Relaxed crystal structures

CuCd4O5 (I4/m), relaxed in r2SCAN+U:
{"group": "I4/m", "cell": {"a": 7.188, "c": 4.777}, "sites": [["Cu", "2a", 0, 0, 0], ["Cd", "8h", 0.2042, 0.4022, 0], ["O", "2b", 0, 0, 0.5], ["O", "8h", 0.2777, 0.0845, 0]]}

CuCd4O5 (P21/c), relaxed in r2SCAN+U:
{"group": "P2_1/c", "cell": {"a": 13.368, "b": 3.338, "c": 5.578, "beta": 96.39}, "sites": [["Cu", "2a", 0, 0, 0], ["Cd", "4e", 0.1881, 0.9729, 0.4252], ["Cd", "4e", 0.3962, 0.0025, 0.8063], ["O", "4e", 0.0833, 0.097, 0.7275], ["O", "4e", 0.2924, -0.0055, 0.1117], ["O", "2d", 0.5, 0, 0.5]]}

CuCd4O5 (C2/c), relaxed in r2SCAN+U:
{"group": "C2/c", "cell": {"a": 22.645, "b": 3.351, "c": 6.658, "beta": 98.45}, "sites": [["Cu", "4a", 0, 0, 0], ["Cd", "8f", 0.0935, 0.5115, 0.2968], ["Cd", "8f", 0.1975, 0.0001, 0.0988], ["O", "4e", 0, 0.2932, 0.25], ["O", "8f", 0.0923, 0, 0.0462], ["O", "8f", 0.198, 0.5018, 0.349]]}

CuCdO2 (Cmme), relaxed in r2SCAN+U:
{"group": "Cmme", "cell": {"a": 8.217, "b": 6.715, "c": 3.425}, "sites": [["Cu", "4c", 0, 0, 0], ["Cd", "4f", 0.25, 0.25, 0.5], ["O", "4a", 0.25, 0, 0], ["O", "4g", 0, 0.25, 0.271]]}

Cu2Cd3O5 (C2/c), relaxed in r2SCAN+U:
{"group": "C2/c", "cell": {"a": 21.72, "b": 3.363, "c": 6.608, "beta": 97.88}, "sites": [["Cu", "8f", 0.2944, 0.0307, 0.9001], ["Cd", "8f", 0.3911, 0.5097, 0.2004], ["Cd", "4b", 0, 0.5, 0], ["O", "8f", 0.2924, 0.3049, 0.1594], ["O", "8f", 0.3901, 0.9964, 0.9508], ["O", "4e", 0, 0.0034, 0.25]]}

CuCd4O5 (P-1), relaxed in r2SCAN+U:
{"group": "P-1", "cell": {"a": 3.321, "b": 7.23, "c": 5.614, "alpha": 76.07, "beta": 75.48, "gamma": 75.83}, "sites": [["Cu", "1a", 0, 0, 0], ["Cd", "2i", 0.2289, 0.1932, 0.3994], ["Cd", "2i", 0.398, 0.395, 0.8031], ["O", "1g", 0, 0.5, 0.5], ["O", "2i", 0.1902, 0.7177, 0.9032], ["O", "2i", 0.304, 0.9057, 0.2811]]}

Cu2Cd3O5 (P21/c), relaxed in r2SCAN+U:
{"group": "P2_1/c", "cell": {"a": 21.486, "b": 3.363, "c": 6.605, "beta": 91.41}, "sites": [["Cu", "4e", 0.043, 0.7446, 0.1139], ["Cu", "4e", 0.1299, 0.2767, 0.3518], ["Cd", "4e", 0.2269, 0.7593, 0.1034], ["Cd", "4e", 0.3358, 0.25, 0.3619], ["Cd", "4e", 0.4454, 0.7501, 0.1206], ["O", "4e", 0.0423, 0.0609, 0.8651], ["O", "4e", 0.1278, 0.5523, 0.0927], ["O", "4e", 0.2257, 0.2459, 0.3526], ["O", "4e", 0.336, 0.7516, 0.1118], ["O", "4e", 0.4452, 0.25, 0.3706]]}
